Relaxed surfaces of Rb2S3 (Cmc21)

Miller indices refer to the conventional cell with roughly a = 7.5 Å, b = 10.4 Å, c = 7.8 Å. A slab's termination, or an adsorbate's site, needn't be the most stable one. Unless it was free, the lattice is the bulk crystal's, which may come from another functional.

A (110) slab with H added as an adsorbate (1 H, 8 Rb and 12 S atoms, net moment 1 μB), relaxed in r2SCAN+rVV10 with the first 13 atoms held:
21
Lattice="6.391 0 0 0 7.6155 0 0 0 27.1197" pbc="T T F"
S 4.795 4.891 6.847
Rb 1.617 4.017 6.876
S 5.944 6.139 8.047
Rb 5.103 2.023 8.637
S 1.894 1.282 8.883
S 0.124 5.036 9.729
Rb 3.311 5.948 9.868
S 2.484 2.454 10.515
S 3.827 1.279 11.614
Rb 0.638 0.057 11.858
Rb 5.753 3.865 12.762
S 2.564 5.087 13.006
S 3.907 6.262 14.105
S 6.236 1.169 14.832
Rb 3.059 2.07 14.974
S 4.406 5.187 15.776
S 6.347 2.866 15.971
Rb 1.256 5.916 16.026
H 1.77 1.806 17.814
Rb 5.366 0.534 18.105
S 2.215 0.584 18.161

A (110) slab with H added as an adsorbate (1 H, 8 Rb and 12 S atoms, net moment 1 μB), relaxed in r2SCAN+rVV10 with the first 13 atoms held:
21
Lattice="6.391 0 0 0 7.6155 0 0 0 27.1197" pbc="T T F"
S 4.795 4.891 6.847
Rb 1.617 4.017 6.876
S 5.944 6.139 8.047
Rb 5.103 2.023 8.637
S 1.894 1.282 8.883
S 0.124 5.036 9.729
Rb 3.311 5.948 9.868
S 2.484 2.454 10.515
S 3.827 1.279 11.614
Rb 0.638 0.057 11.858
Rb 5.753 3.865 12.762
S 2.564 5.087 13.006
S 3.907 6.262 14.105
S 6.333 1.081 14.913
Rb 3.162 1.992 14.881
Rb 1.223 5.447 16.083
S 0.488 1.979 16.706
S 4.378 4.487 16.815
S 1.6 0.658 17.808
H 4.662 3.689 17.864
Rb 4.756 7.518 17.96

A (110) slab (8 Rb and 12 S atoms), relaxed in r2SCAN+rVV10 with the first 13 atoms held:
20
Lattice="6.391 0 0 0 7.6155 0 0 0 27.1197" pbc="T T F"
S 4.795 4.891 6.847
Rb 1.617 4.017 6.876
S 5.944 6.139 8.047
Rb 5.103 2.023 8.637
S 1.894 1.282 8.883
S 0.124 5.036 9.729
Rb 3.311 5.948 9.868
S 2.484 2.454 10.515
S 3.827 1.279 11.614
Rb 0.638 0.057 11.858
Rb 5.753 3.865 12.762
S 2.564 5.087 13.006
S 3.907 6.262 14.105
Rb 3.084 2.139 14.75
S 6.27 1.227 14.891
S 4.494 5.089 15.737
Rb 1.287 5.825 15.98
S 0.456 2.324 16.574
Rb 4.777 0.206 17.745
S 1.603 1.073 17.772
